Relaxed crystal structures

MgPt2Sb (Fm-3m), relaxed in r2SCAN:
{"group": "Fm-3m", "cell": {"a": 6.527}, "sites": [["Mg", "4a", 0, 0, 0], ["Pt", "8c", 0.25, 0.25, 0.25], ["Sb", "4b", 0.5, 0.5, 0.5]]}

Pt2ZnSi (P63/mmc), relaxed in r2SCAN:
{"group": "P6_3/mmc", "cell": {"a": 3.929, "c": 9.206}, "sites": [["Zn", "2c", "1/3", "2/3", 0.25], ["Pt", "4f", "1/3", "2/3", 0.5979], ["Si", "2a", 0, 0, 0]]}

MgIrPt2 (P4/mmm), relaxed in r2SCAN:
{"group": "P4/mmm", "cell": {"a": 3.889, "c": 3.941}, "sites": [["Mg", "1a", 0, 0, 0], ["Ir", "1c", 0.5, 0.5, 0], ["Pt", "2e", 0, 0.5, 0.5]]}

MgPt2Au (P4/nmm), relaxed in r2SCAN:
{"group": "P4/nmm", "origin": 2, "cell": {"a": 2.833, "c": 15.846}, "sites": [["Au", "2c", 0.25, 0.25, 0.0676], ["Pt", "2c", 0.25, 0.25, 0.8007], ["Mg", "2c", 0.25, 0.25, 0.3175], ["Pt", "2c", 0.25, 0.25, 0.5641]]}

MgPt2Au (P2/m), relaxed in r2SCAN:
{"group": "P2/m", "cell": {"a": 4.765, "b": 2.874, "c": 18.632, "beta": 87.28}, "sites": [["Mg", "2m", 0.1873, 0, 0.0609], ["Pt", "2n", 0.6844, 0.5, 0.0608], ["Mg", "2m", 0.5583, 0, 0.1851], ["Pt", "2n", 0.0554, 0.5, 0.18], ["Pt", "2m", 0.8708, 0, 0.3033], ["Pt", "2n", 0.3689, 0.5, 0.302], ["Au", "2m", 0.1895, 0, 0.4355], ["Au", "2n", 0.6889, 0.5, 0.4307]]}

MgPt2Au (P2/m), relaxed in r2SCAN:
{"group": "P2/m", "cell": {"a": 4.784, "b": 2.862, "c": 13.98, "beta": 87.21}, "sites": [["Mg", "1a", 0, 0, 0], ["Au", "1e", 0.5, 0.5, 0], ["Mg", "2m", 0.3615, 0, 0.174], ["Pt", "2n", 0.8639, 0.5, 0.1602], ["Pt", "2m", 0.6722, 0, 0.3276], ["Pt", "2n", 0.1685, 0.5, 0.3266], ["Au", "1c", 0, 0, 0.5], ["Au", "1h", 0.5, 0.5, 0.5]]}

MgPd2Zn (Fm-3m), relaxed in r2SCAN:
{"group": "Fm-3m", "cell": {"a": 6.168}, "sites": [["Mg", "4a", 0, 0, 0], ["Pd", "8c", 0.25, 0.25, 0.25], ["Zn", "4b", 0.5, 0.5, 0.5]]}
